Relaxed structures from a DFT study of an adlayer of chd on Ru(10-15)

They can include metastable forms and reference structures, such as a clean host or a free molecule. Learned potentials proposed many of the starting structures, and made any amorphous part.

A slab (C30H40Ru100), relaxed in rev-vdW-DF2 with the first 50 atoms held:
170
Lattice="14.2115 0 0 -6.4626 11.9131 0 0 0 25" pbc="T T F"
Ru 7.378 0.919 6
Ru 6.086 3.301 6
Ru 4.793 5.684 6
Ru 3.501 8.067 6
Ru 2.208 10.449 6
Ru 0.273 0.148 6.134
Ru -1.02 2.53 6.134
Ru -2.312 4.913 6.134
Ru -3.605 7.296 6.134
Ru -4.897 9.678 6.134
Ru 4.793 1.058 6.803
Ru 3.501 3.441 6.803
Ru 2.208 5.824 6.803
Ru 0.916 8.206 6.803
Ru -0.377 10.589 6.803
Ru 11.899 0.287 6.937
Ru 10.607 2.67 6.937
Ru 9.314 5.053 6.937
Ru 8.022 7.435 6.937
Ru 6.729 9.818 6.937
Ru 2.208 1.198 7.607
Ru 0.916 3.581 7.607
Ru -0.377 5.963 7.607
Ru -1.669 8.346 7.607
Ru -2.962 10.729 7.607
Ru 9.314 0.427 7.741
Ru 8.022 2.81 7.741
Ru 6.729 5.192 7.741
Ru 5.437 7.575 7.741
Ru 4.144 9.957 7.741
Ru -0.377 1.338 8.411
Ru -1.669 3.72 8.411
Ru -2.962 6.103 8.411
Ru -4.254 8.485 8.411
Ru -5.547 10.868 8.411
Ru 6.729 0.567 8.544
Ru 5.437 2.949 8.544
Ru 4.144 5.332 8.544
Ru 2.852 7.714 8.544
Ru 1.559 10.097 8.544
Ru 11.25 1.477 9.214
Ru 9.957 3.86 9.214
Ru 8.665 6.242 9.214
Ru 7.372 8.625 9.214
Ru 6.08 11.008 9.214
Ru 4.144 0.706 9.348
Ru 2.852 3.089 9.348
Ru 1.559 5.471 9.348
Ru 0.267 7.854 9.348
Ru -1.026 10.237 9.348
Ru 8.67 1.624 10.029
Ru 7.374 3.998 10.01
Ru 6.07 6.392 10.014
Ru 4.793 8.767 10.021
Ru 3.491 11.149 10.015
Ru 1.564 0.853 10.115
Ru 0.278 3.232 10.124
Ru -1.018 5.613 10.125
Ru -2.31 7.995 10.111
Ru -3.59 10.385 10.123
Ru 6.083 1.756 10.774
Ru 4.775 4.132 10.776
Ru 3.486 6.525 10.793
Ru 2.186 8.909 10.797
Ru 0.908 11.29 10.776
Ru 13.182 0.967 10.94
Ru 11.869 3.365 10.935
Ru 10.587 5.751 10.938
Ru 9.307 8.115 10.955
Ru 7.996 10.525 10.969
Ru 3.476 1.881 11.646
Ru 0.895 6.648 11.615
Ru -0.41 9.037 11.643
Ru -1.69 11.418 11.601
Ru 10.589 1.13 11.709
Ru 9.295 3.502 11.715
Ru 2.175 4.281 11.661
Ru 8.012 5.868 11.685
Ru 5.403 10.678 11.704
Ru 6.69 8.243 11.76
Ru 0.877 2.059 12.324
Ru -0.437 4.382 12.329
Ru -1.692 6.776 12.319
Ru -2.989 9.202 12.316
Ru -4.245 11.53 12.319
Ru 7.966 1.24 12.487
Ru 6.669 3.622 12.46
Ru 5.388 5.999 12.495
Ru 2.785 10.766 12.469
Ru 4.065 8.401 12.593
Ru 12.561 2.166 13.138
Ru 8.766 9.369 13.088
Ru 4.169 3.799 13.208
Ru 11.28 4.607 13.169
Ru 10.04 7.013 13.164
Ru 7.511 11.768 13.187
Ru 5.373 1.468 13.3
Ru 1.529 8.587 13.265
Ru 0.291 10.926 13.316
Ru 2.829 6.155 13.366
C 6.72 8.117 13.899
H 5.718 10.049 14.13
H 7.431 6.096 14.177
C 6.495 6.674 14.23
C 5.562 8.971 14.186
H 0.828 4.893 14.345
H 8.519 1.385 14.442
H 0.237 7.171 14.379
H 7.664 8.538 14.439
H 1.303 2.296 14.597
H -1.532 7.56 14.615
C 4.399 8.478 14.82
C 1.491 5.554 14.945
C 1.193 6.973 14.913
C 0.791 0.234 15.14
C 12.569 0.365 15.088
H 9.173 4.586 15.075
C 9.975 5.329 15.095
H 5.134 11.779 15.059
C 12.604 1.802 15.243
H 3.725 6.406 15.187
C 9.603 6.71 15.248
C -3.601 7.714 15.207
H 3.723 9.243 15.219
C 5.167 0.58 15.304
C 11.333 4.924 15.312
H -4.775 11.541 15.31
C 1.019 11.533 15.324
C 7.282 11.494 15.309
H 4.096 0.383 15.414
C 8.073 1.018 15.421
C 5.678 1.911 15.422
C -0.396 11.357 15.368
C 0.925 1.711 15.473
H 8.575 6.964 15.5
C -2.158 7.373 15.515
H -3.912 8.736 15.452
H 11.643 2.201 15.592
C 5.813 6.501 15.575
C 4.447 7.172 15.581
H 7.209 10.443 15.598
H 7.477 3.086 15.688
H 11.452 3.912 15.7
H -0.818 10.392 15.669
H 1.638 10.728 15.728
H 4.977 2.682 15.768
H 5.709 5.433 15.835
C 7.093 2.081 15.934
H -0.929 5.63 15.922
C -0.386 2.319 15.988
H -0.335 3.416 15.952
C -1.982 5.932 16.002
H 8.974 0.992 16.062
H 2.425 3.951 16.119
H 1.714 1.828 16.24
C 1.995 4.955 16.18
C 1.363 7.784 16.205
H 2.325 8.309 16.231
H 0.597 8.574 16.223
H -1.769 8.074 16.279
H 6.443 6.968 16.365
H 4.097 7.324 16.616
H 7.059 2.017 17.041
H -0.492 2.037 17.056
H -2.237 5.902 17.082
C 1.9 5.586 17.366
C 1.249 6.934 17.49
H 0.183 6.792 17.754
H 2.25 5.094 18.277
H 1.685 7.498 18.331

A slab (C30H40Ru100), relaxed in rev-vdW-DF2 with the first 50 atoms held:
170
Lattice="14.2115 0 0 -6.4626 11.9131 0 0 0 25" pbc="T T F"
Ru 7.378 0.919 6
Ru 6.086 3.301 6
Ru 4.793 5.684 6
Ru 3.501 8.067 6
Ru 2.208 10.449 6
Ru 0.273 0.148 6.134
Ru -1.02 2.53 6.134
Ru -2.312 4.913 6.134
Ru -3.605 7.296 6.134
Ru -4.897 9.678 6.134
Ru 4.793 1.058 6.803
Ru 3.501 3.441 6.803
Ru 2.208 5.824 6.803
Ru 0.916 8.206 6.803
Ru -0.377 10.589 6.803
Ru 11.899 0.287 6.937
Ru 10.607 2.67 6.937
Ru 9.314 5.053 6.937
Ru 8.022 7.435 6.937
Ru 6.729 9.818 6.937
Ru 2.208 1.198 7.607
Ru 0.916 3.581 7.607
Ru -0.377 5.963 7.607
Ru -1.669 8.346 7.607
Ru -2.962 10.729 7.607
Ru 9.314 0.427 7.741
Ru 8.022 2.81 7.741
Ru 6.729 5.192 7.741
Ru 5.437 7.575 7.741
Ru 4.144 9.957 7.741
Ru -0.377 1.338 8.411
Ru -1.669 3.72 8.411
Ru -2.962 6.103 8.411
Ru -4.254 8.485 8.411
Ru -5.547 10.868 8.411
Ru 6.729 0.567 8.544
Ru 5.437 2.949 8.544
Ru 4.144 5.332 8.544
Ru 2.852 7.714 8.544
Ru 1.559 10.097 8.544
Ru 11.25 1.477 9.214
Ru 9.957 3.86 9.214
Ru 8.665 6.242 9.214
Ru 7.372 8.625 9.214
Ru 6.08 11.008 9.214
Ru 4.144 0.706 9.348
Ru 2.852 3.089 9.348
Ru 1.559 5.471 9.348
Ru 0.267 7.854 9.348
Ru -1.026 10.237 9.348
Ru 8.672 1.627 10.029
Ru 7.373 3.995 10.006
Ru 6.07 6.392 10.012
Ru 4.791 8.767 10.016
Ru 3.497 11.147 10.009
Ru 1.565 0.859 10.119
Ru 0.28 3.229 10.122
Ru -1.015 5.623 10.13
Ru -2.309 7.995 10.108
Ru -3.585 10.381 10.124
Ru 6.08 1.755 10.776
Ru 4.776 4.133 10.776
Ru 3.487 6.526 10.795
Ru 2.191 8.911 10.796
Ru 0.911 11.29 10.775
Ru 13.182 0.985 10.939
Ru 11.885 3.357 10.939
Ru 10.585 5.754 10.931
Ru 8.002 10.509 10.931
Ru 9.312 8.109 10.953
Ru 3.477 1.886 11.645
Ru 0.9 6.654 11.617
Ru -0.411 9.041 11.646
Ru -1.691 11.42 11.606
Ru 10.567 1.111 11.73
Ru 9.29 3.507 11.71
Ru 2.182 4.287 11.658
Ru 8.011 5.867 11.683
Ru 5.406 10.67 11.72
Ru 6.688 8.242 11.76
Ru -0.435 4.437 12.313
Ru -1.7 6.768 12.322
Ru -2.986 9.193 12.319
Ru -4.253 11.507 12.311
Ru 0.887 2.038 12.393
Ru 7.971 1.242 12.482
Ru 6.67 3.625 12.459
Ru 5.392 6.005 12.495
Ru 2.795 10.775 12.463
Ru 4.07 8.411 12.603
Ru 12.548 2.193 13.147
Ru 11.269 4.595 13.139
Ru 8.75 9.355 13.074
Ru 7.507 11.722 13.109
Ru 4.174 3.803 13.207
Ru 10.04 7.009 13.173
Ru 5.377 1.474 13.305
Ru 1.529 8.594 13.268
Ru 0.297 10.927 13.316
Ru 2.834 6.161 13.372
C 6.721 8.142 13.906
H 7.423 6.118 14.175
C 6.489 6.697 14.231
C 5.573 9.005 14.207
H 5.753 10.088 14.192
H 0.814 4.973 14.327
H 8.537 1.382 14.434
H 0.245 7.248 14.376
H 7.667 8.55 14.449
H 11.725 1.374 14.609
H -1.513 7.331 14.629
C 0.748 1.921 14.686
H 1.621 2.567 14.837
C 4.402 8.505 14.826
H 1.976 0.119 14.866
C 0.944 0.492 14.852
C 1.196 7.036 14.919
C -0.569 2.476 14.978
H 9.056 4.602 14.983
C 9.893 5.302 15.049
C 1.469 5.611 14.956
H 3.718 6.433 15.194
C -3.562 7.639 15.23
H 3.723 9.268 15.225
C 5.187 0.588 15.312
H -0.583 3.514 15.314
C 11.223 4.808 15.282
C 9.59 6.692 15.25
C 1.034 11.533 15.32
C 7.624 11.548 15.269
H 4.118 0.394 15.441
C 8.093 1.016 15.414
C 5.701 1.917 15.425
C -0.38 11.362 15.37
C 12.527 1.609 15.472
H 8.574 6.99 15.506
C -2.145 7.204 15.535
H -3.812 8.674 15.487
H 11.254 3.776 15.64
C 5.808 6.52 15.575
C 4.445 7.196 15.585
H 7.922 10.549 15.616
H 7.505 3.086 15.685
H -0.806 10.399 15.674
H 1.654 10.728 15.722
H 5.005 2.69 15.777
H 5.702 5.452 15.831
C 7.12 2.082 15.93
C 12.916 0.233 16.014
H -1.017 5.408 15.982
C -2.061 5.755 16.023
H 5.583 11.468 15.988
H 8.996 0.987 16.051
H 11.889 2.148 16.189
H 2.329 3.987 16.171
C 1.915 5 16.208
C 1.356 7.838 16.215
H 0.626 8.663 16.209
H -1.702 7.881 16.289
H 2.341 8.317 16.278
H 6.441 6.983 16.366
H 4.1 7.349 16.622
H 7.088 2.018 17.038
H 13.187 0.35 17.084
H -2.355 5.734 17.094
C 1.787 5.632 17.391
C 1.156 6.991 17.49
H 0.075 6.868 17.695
H 2.091 5.132 18.314
H 1.557 7.544 18.355

A slab (C30H40Ru100), relaxed in rev-vdW-DF2 with the first 50 atoms held:
170
Lattice="14.2115 0 0 -6.4626 11.9131 0 0 0 25" pbc="T T F"
Ru 7.378 0.919 6
Ru 6.086 3.301 6
Ru 4.793 5.684 6
Ru 3.501 8.067 6
Ru 2.208 10.449 6
Ru 0.273 0.148 6.134
Ru -1.02 2.53 6.134
Ru -2.312 4.913 6.134
Ru -3.605 7.296 6.134
Ru -4.897 9.678 6.134
Ru 4.793 1.058 6.803
Ru 3.501 3.441 6.803
Ru 2.208 5.824 6.803
Ru 0.916 8.206 6.803
Ru -0.377 10.589 6.803
Ru 11.899 0.287 6.937
Ru 10.607 2.67 6.937
Ru 9.314 5.053 6.937
Ru 8.022 7.435 6.937
Ru 6.729 9.818 6.937
Ru 2.208 1.198 7.607
Ru 0.916 3.581 7.607
Ru -0.377 5.963 7.607
Ru -1.669 8.346 7.607
Ru -2.962 10.729 7.607
Ru 9.314 0.427 7.741
Ru 8.022 2.81 7.741
Ru 6.729 5.192 7.741
Ru 5.437 7.575 7.741
Ru 4.144 9.957 7.741
Ru -0.377 1.338 8.411
Ru -1.669 3.72 8.411
Ru -2.962 6.103 8.411
Ru -4.254 8.485 8.411
Ru -5.547 10.868 8.411
Ru 6.729 0.567 8.544
Ru 5.437 2.949 8.544
Ru 4.144 5.332 8.544
Ru 2.852 7.714 8.544
Ru 1.559 10.097 8.544
Ru 11.25 1.477 9.214
Ru 9.957 3.86 9.214
Ru 8.665 6.242 9.214
Ru 7.372 8.625 9.214
Ru 6.08 11.008 9.214
Ru 4.144 0.706 9.348
Ru 2.852 3.089 9.348
Ru 1.559 5.471 9.348
Ru 0.267 7.854 9.348
Ru -1.026 10.237 9.348
Ru 8.668 1.622 10.019
Ru 7.371 3.996 10.018
Ru 6.07 6.386 10.017
Ru 4.792 8.768 10.019
Ru 3.497 11.144 10.007
Ru 1.563 0.855 10.112
Ru 0.276 3.235 10.123
Ru -1.018 5.614 10.131
Ru -2.314 7.999 10.108
Ru -3.593 10.38 10.115
Ru 6.069 1.752 10.805
Ru 4.767 4.13 10.782
Ru 3.488 6.52 10.796
Ru 2.193 8.902 10.799
Ru 0.911 11.298 10.778
Ru 13.186 0.98 10.944
Ru 10.584 5.75 10.94
Ru 11.874 3.359 10.964
Ru 9.305 8.117 10.954
Ru 7.995 10.518 10.957
Ru 3.472 1.89 11.618
Ru 0.894 6.644 11.605
Ru -0.409 9.038 11.642
Ru -1.706 11.43 11.618
Ru 10.578 1.114 11.71
Ru 9.288 3.499 11.714
Ru 2.184 4.291 11.659
Ru 8.012 5.87 11.683
Ru 6.69 8.242 11.747
Ru 5.417 10.68 11.703
Ru 0.907 2.034 12.314
Ru -0.424 4.41 12.33
Ru -1.693 6.784 12.315
Ru -2.998 9.206 12.316
Ru -4.27 11.544 12.309
Ru 8.004 1.244 12.471
Ru 6.673 3.634 12.464
Ru 5.389 5.996 12.527
Ru 2.753 10.781 12.472
Ru 4.056 8.395 12.583
Ru 8.752 9.391 13.094
Ru 12.548 2.16 13.151
Ru 11.291 4.625 13.171
Ru 10.029 7.019 13.158
Ru 0.299 10.924 13.202
Ru 7.539 11.799 13.19
Ru 4.139 3.822 13.256
Ru 1.512 8.618 13.274
Ru 5.504 1.419 13.368
Ru 2.845 6.144 13.377
C 6.732 8.182 13.875
C 5.563 9.037 14.113
H 5.749 10.119 14.06
H 7.425 6.163 14.208
H 0.735 5.089 14.297
C 6.496 6.751 14.251
H 0.236 7.365 14.371
H -1.55 7.598 14.549
H 7.646 8.632 14.455
H 4.609 11.619 14.668
C 4.395 8.567 14.773
H 3.44 0.162 14.899
H 3.014 2.6 14.878
C 1.414 5.694 14.94
C 1.194 7.13 14.909
C 4.262 0.869 15.039
C 4.077 2.313 15.022
C 0.038 1.177 15.126
H 9.228 4.586 15.115
C 10.016 5.346 15.11
H 1.066 1.553 15.158
C 11.824 1.677 15.176
C -1.037 2.148 15.226
H 3.745 6.506 15.242
C 9.618 6.723 15.248
C -3.607 7.748 15.186
H 3.727 9.35 15.15
C 5.595 0.426 15.313
C 6.591 1.463 15.34
C 11.385 4.979 15.321
H 7.636 1.135 15.365
H 11.019 2.377 15.399
H 6.814 3.597 15.448
H -3.936 8.765 15.429
H -0.637 11.268 15.446
C 7.521 11.706 15.374
C 11.486 0.239 15.544
H -0.781 3.175 15.498
H 8.589 6.961 15.511
C -2.152 7.439 15.471
C 5.843 6.666 15.618
C 4.46 7.296 15.601
H 11.532 3.983 15.739
H -5.827 11.098 15.671
H -0.896 5.728 15.938
C 6.322 2.79 16.023
H 5.791 5.63 15.979
C -1.953 6.017 15.995
C 4.819 3.059 16.128
H 4.596 4.136 16.095
C 6.235 11.419 16.13
H 2.048 3.993 16.172
C 1.769 5.049 16.201
C 1.376 7.93 16.206
H -1.75 8.172 16.195
H 2.364 8.401 16.247
H 0.659 8.767 16.201
H 6.044 10.338 16.197
H 10.672 0.255 16.292
H 6.474 7.223 16.347
H 4.121 7.5 16.632
H 6.788 2.79 17.028
H 4.435 2.698 17.102
H -2.223 6.007 17.072
H 6.387 11.774 17.17
C 1.684 5.689 17.384
C 1.185 7.099 17.495
H 0.112 7.066 17.769
H 1.906 5.151 18.31
H 1.68 7.621 18.331

A slab (C36H48Ru100), relaxed in rev-vdW-DF2 with the first 50 atoms held:
184
Lattice="14.2115 0 0 -6.4626 11.9131 0 0 0 25" pbc="T T F"
Ru 7.378 0.919 6
Ru 6.086 3.301 6
Ru 4.793 5.684 6
Ru 3.501 8.067 6
Ru 2.208 10.449 6
Ru 0.273 0.148 6.134
Ru -1.02 2.53 6.134
Ru -2.312 4.913 6.134
Ru -3.605 7.296 6.134
Ru -4.897 9.678 6.134
Ru 4.793 1.058 6.803
Ru 3.501 3.441 6.803
Ru 2.208 5.824 6.803
Ru 0.916 8.206 6.803
Ru -0.377 10.589 6.803
Ru 11.899 0.287 6.937
Ru 10.607 2.67 6.937
Ru 9.314 5.053 6.937
Ru 8.022 7.435 6.937
Ru 6.729 9.818 6.937
Ru 2.208 1.198 7.607
Ru 0.916 3.581 7.607
Ru -0.377 5.963 7.607
Ru -1.669 8.346 7.607
Ru -2.962 10.729 7.607
Ru 9.314 0.427 7.741
Ru 8.022 2.81 7.741
Ru 6.729 5.192 7.741
Ru 5.437 7.575 7.741
Ru 4.144 9.957 7.741
Ru -0.377 1.338 8.411
Ru -1.669 3.72 8.411
Ru -2.962 6.103 8.411
Ru -4.254 8.485 8.411
Ru -5.547 10.868 8.411
Ru 6.729 0.567 8.544
Ru 5.437 2.949 8.544
Ru 4.144 5.332 8.544
Ru 2.852 7.714 8.544
Ru 1.559 10.097 8.544
Ru 11.25 1.477 9.214
Ru 9.957 3.86 9.214
Ru 8.665 6.242 9.214
Ru 7.372 8.625 9.214
Ru 6.08 11.008 9.214
Ru 4.144 0.706 9.348
Ru 2.852 3.089 9.348
Ru 1.559 5.471 9.348
Ru 0.267 7.854 9.348
Ru -1.026 10.237 9.348
Ru 8.654 1.609 10.01
Ru 7.365 3.994 10.003
Ru 6.077 6.395 10.003
Ru 4.791 8.773 10.041
Ru 3.48 11.141 10.012
Ru 1.564 0.849 10.099
Ru 0.275 3.246 10.124
Ru -1.009 5.623 10.11
Ru -2.309 8.003 10.122
Ru -3.603 10.38 10.111
Ru 6.068 1.743 10.781
Ru 4.791 4.13 10.76
Ru 3.498 6.522 10.783
Ru 2.208 8.903 10.813
Ru 0.905 11.287 10.801
Ru 13.176 0.973 10.936
Ru 10.604 5.742 10.942
Ru 9.288 8.117 10.939
Ru 7.982 10.498 10.941
Ru 11.865 3.38 10.951
Ru 3.479 1.873 11.612
Ru 2.161 4.279 11.632
Ru -0.415 9.033 11.61
Ru -1.701 11.45 11.644
Ru 10.542 1.131 11.72
Ru 9.269 3.51 11.687
Ru 8.025 5.872 11.684
Ru 0.908 6.677 11.662
Ru 5.409 10.657 11.734
Ru 6.687 8.237 11.809
Ru 0.868 2.069 12.319
Ru -0.391 4.393 12.322
Ru -1.682 6.818 12.313
Ru -2.987 9.167 12.305
Ru -4.307 11.54 12.342
Ru 6.676 3.584 12.45
Ru 8.003 1.243 12.516
Ru 5.463 5.94 12.453
Ru 4.085 8.309 12.618
Ru 2.754 10.718 12.631
Ru 12.61 2.271 13.07
Ru 7.457 11.819 13.147
Ru 4.095 3.778 13.215
Ru 11.323 4.605 13.171
Ru 2.865 6.111 13.241
Ru 10.099 7.019 13.166
Ru 8.707 9.361 13.163
Ru 5.423 1.434 13.343
Ru 0.2 10.96 13.265
Ru 1.419 8.514 13.355
C 10.639 1.195 13.842
H 5.401 11.293 13.798
C 6.762 7.893 13.936
C 4.32 11.65 13.887
H 7.703 5.969 14.14
C 9.288 1.693 14.237
C 6.693 6.418 14.191
H 9.291 2.786 14.26
C 5.528 8.577 14.328
H 11.48 1.7 14.469
H 7.69 8.372 14.463
H 5.611 9.642 14.521
C -4.261 11.643 14.515
H 1.358 1.758 14.613
H 3.22 0.118 14.674
C 1.123 0.684 14.717
C 3.436 10.924 14.74
H -1.775 7.231 14.813
C 4.402 7.867 14.828
C -2.594 6.512 14.928
C -4.577 10.253 14.936
H 4.835 3.904 14.989
H 8.76 4.483 15.041
H 3.908 5.696 15.017
H -3.642 9.687 15.04
H 3.78 9.95 15.041
C 4.469 2.825 15.126
C 0.327 9.633 15.098
C -2.25 5.13 15.155
H -1.809 10.182 15.229
C -0.121 0.312 15.304
H 7.631 0.892 15.344
C 10.903 4.195 15.327
H -1.201 4.853 15.299
C 10.316 6.997 15.302
H 3.649 8.453 15.332
H 0.731 10.675 15.254
C 5.596 1.968 15.448
H 0.189 6.732 15.403
C 8.693 1.095 15.515
H 6.551 2.501 15.544
C 6.002 6.079 15.51
C 4.539 6.511 15.489
C 1.282 8.595 15.472
H 13.428 1.147 15.575
H 11.202 3.192 15.644
H -3.928 8.05 15.578
C -1.041 9.52 15.634
H 2.378 3.329 15.658
C 9.531 4.643 15.816
H 6.125 5.014 15.768
H 6.692 10.356 15.906
C 2.903 11.711 15.92
C 3.269 2.783 15.983
H 2.19 8.969 15.956
H 4.73 0.097 16.095
C 0.702 7.362 16.15
C 9.531 6.109 16.242
C -5.374 10.201 16.245
C 7.53 11.005 16.204
H 8.744 1.828 16.345
H 6.489 6.65 16.33
H 8.504 6.481 16.362
C 5.329 0.917 16.515
H 4.13 6.585 16.514
H 10.251 0.014 16.555
H 1.516 6.745 16.564
H 8.632 9.161 16.552
H 2.236 11.099 16.55
H 9.234 4.013 16.674
C -1.32 8.719 16.681
H 6.271 0.466 16.865
H -4.724 10.637 17.035
H -2.318 8.745 17.128
C 3.305 2.203 17.199
H 10.009 6.187 17.241
C -0.312 7.754 17.237
H 7.281 11.348 17.227
H -0.824 6.855 17.622
C 4.528 1.489 17.694
H 2.43 2.266 17.853
H 0.208 8.205 18.106
H 5.15 2.187 18.29
H 4.246 0.673 18.381

A slab (C36H48Ru100), relaxed in rev-vdW-DF2 with the first 50 atoms held:
184
Lattice="14.2115 0 0 -6.4626 11.9131 0 0 0 25" pbc="T T F"
Ru 7.378 0.919 6
Ru 6.086 3.301 6
Ru 4.793 5.684 6
Ru 3.501 8.067 6
Ru 2.208 10.449 6
Ru 0.273 0.148 6.134
Ru -1.02 2.53 6.134
Ru -2.312 4.913 6.134
Ru -3.605 7.296 6.134
Ru -4.897 9.678 6.134
Ru 4.793 1.058 6.803
Ru 3.501 3.441 6.803
Ru 2.208 5.824 6.803
Ru 0.916 8.206 6.803
Ru -0.377 10.589 6.803
Ru 11.899 0.287 6.937
Ru 10.607 2.67 6.937
Ru 9.314 5.053 6.937
Ru 8.022 7.435 6.937
Ru 6.729 9.818 6.937
Ru 2.208 1.198 7.607
Ru 0.916 3.581 7.607
Ru -0.377 5.963 7.607
Ru -1.669 8.346 7.607
Ru -2.962 10.729 7.607
Ru 9.314 0.427 7.741
Ru 8.022 2.81 7.741
Ru 6.729 5.192 7.741
Ru 5.437 7.575 7.741
Ru 4.144 9.957 7.741
Ru -0.377 1.338 8.411
Ru -1.669 3.72 8.411
Ru -2.962 6.103 8.411
Ru -4.254 8.485 8.411
Ru -5.547 10.868 8.411
Ru 6.729 0.567 8.544
Ru 5.437 2.949 8.544
Ru 4.144 5.332 8.544
Ru 2.852 7.714 8.544
Ru 1.559 10.097 8.544
Ru 11.25 1.477 9.214
Ru 9.957 3.86 9.214
Ru 8.665 6.242 9.214
Ru 7.372 8.625 9.214
Ru 6.08 11.008 9.214
Ru 4.144 0.706 9.348
Ru 2.852 3.089 9.348
Ru 1.559 5.471 9.348
Ru 0.267 7.854 9.348
Ru -1.026 10.237 9.348
Ru 8.652 1.609 10.008
Ru 7.366 3.994 10.005
Ru 6.078 6.398 10.002
Ru 4.793 8.777 10.047
Ru 3.484 11.139 10.015
Ru 1.566 0.846 10.113
Ru 0.272 3.243 10.117
Ru -1.01 5.623 10.106
Ru -2.317 8.002 10.116
Ru -3.599 10.378 10.116
Ru 6.067 1.744 10.778
Ru 4.792 4.132 10.76
Ru 3.496 6.522 10.78
Ru 2.204 8.902 10.81
Ru 0.907 11.288 10.798
Ru 10.605 5.739 10.94
Ru 9.288 8.12 10.942
Ru 13.181 0.954 10.965
Ru 11.863 3.375 10.954
Ru 7.987 10.519 10.969
Ru 3.474 1.884 11.607
Ru 2.161 4.277 11.628
Ru -0.423 9.031 11.605
Ru -1.7 11.441 11.634
Ru 10.534 1.132 11.72
Ru 9.271 3.507 11.687
Ru 8.025 5.875 11.685
Ru 0.905 6.673 11.656
Ru 6.69 8.241 11.8
Ru 5.406 10.662 11.757
Ru 0.868 2.101 12.31
Ru -0.394 4.394 12.317
Ru -1.679 6.821 12.31
Ru -2.989 9.169 12.31
Ru -4.238 11.561 12.329
Ru 5.46 5.938 12.448
Ru 7.993 1.24 12.513
Ru 6.668 3.579 12.454
Ru 4.075 8.3 12.611
Ru 2.737 10.711 12.627
Ru 12.624 2.266 13.073
Ru 4.096 3.784 13.214
Ru 11.318 4.598 13.171
Ru 2.86 6.108 13.237
Ru 10.106 7.018 13.159
Ru 8.718 9.368 13.18
Ru 7.519 11.831 13.213
Ru 5.406 1.428 13.334
Ru 0.195 10.95 13.26
Ru 1.409 8.504 13.352
C 10.601 1.185 13.835
H 5.365 11.294 13.787
C 6.748 7.875 13.916
C 4.286 11.641 13.881
H 7.706 5.962 14.13
C 9.255 1.684 14.245
C 6.691 6.404 14.181
H 9.254 2.777 14.271
C 5.516 8.56 14.306
H 2.685 0.102 14.356
H 11.452 1.7 14.439
H 7.684 8.354 14.426
H 5.59 9.631 14.457
C -4.775 11.585 14.642
C 3.407 10.911 14.736
H -1.724 7.15 14.787
C 4.397 7.853 14.825
C -2.562 6.454 14.911
C 0.674 0.62 15.022
H 0.883 1.692 14.992
H 8.743 4.498 15.041
H 3.907 5.687 15.022
H 3.761 9.938 15.033
C 4.418 2.767 15.113
H 4.778 3.848 15.055
C 0.295 9.577 15.079
C -4.834 10.21 15.1
C -2.248 5.071 15.161
H -3.829 9.779 15.193
H -1.875 10.007 15.167
H 0.661 10.636 15.244
C 10.879 4.164 15.323
H -1.207 4.77 15.31
C 10.36 6.981 15.281
H 3.643 8.439 15.329
H 7.602 0.887 15.364
C 5.524 1.885 15.444
C 13.648 0.084 15.473
C 8.667 1.082 15.524
H 2.297 3.227 15.533
C 6.005 6.061 15.501
C 4.543 6.499 15.489
H 0.243 6.681 15.452
C 1.283 8.578 15.47
H 6.47 2.4 15.644
H 11.148 3.151 15.634
H -3.844 8.035 15.558
C -1.072 9.412 15.609
H 12.869 0.81 15.736
H 6.122 4.993 15.749
C 9.52 4.649 15.812
H -1.877 11.904 15.84
C 3.165 2.658 15.882
H 2.181 8.989 15.942
C 2.87 11.689 15.918
H 6.389 10.038 16.003
C 9.555 6.118 16.228
C 0.749 7.341 16.176
H 8.535 6.513 16.343
H 6.5 6.623 16.323
C 7.177 10.735 16.317
C 5.173 0.747 16.386
H 8.734 1.809 16.358
C 8.543 10.028 16.363
H 4.143 6.577 16.517
H 2.196 11.075 16.54
H 1.585 6.757 16.595
H 8.414 8.961 16.607
H 3.752 11.894 16.561
H 6.081 0.238 16.745
H 9.211 4.032 16.676
C -1.311 8.638 16.686
C 3.114 1.976 17.044
H -2.311 8.625 17.13
H 10.031 6.191 17.228
H -5.082 10.468 17.196
C -0.261 7.736 17.267
H 6.898 11.029 17.347
C 4.3 1.216 17.559
H 2.191 1.979 17.632
H -0.734 6.835 17.694
H 0.257 8.238 18.108
H 3.973 0.344 18.151
H 4.884 1.854 18.252
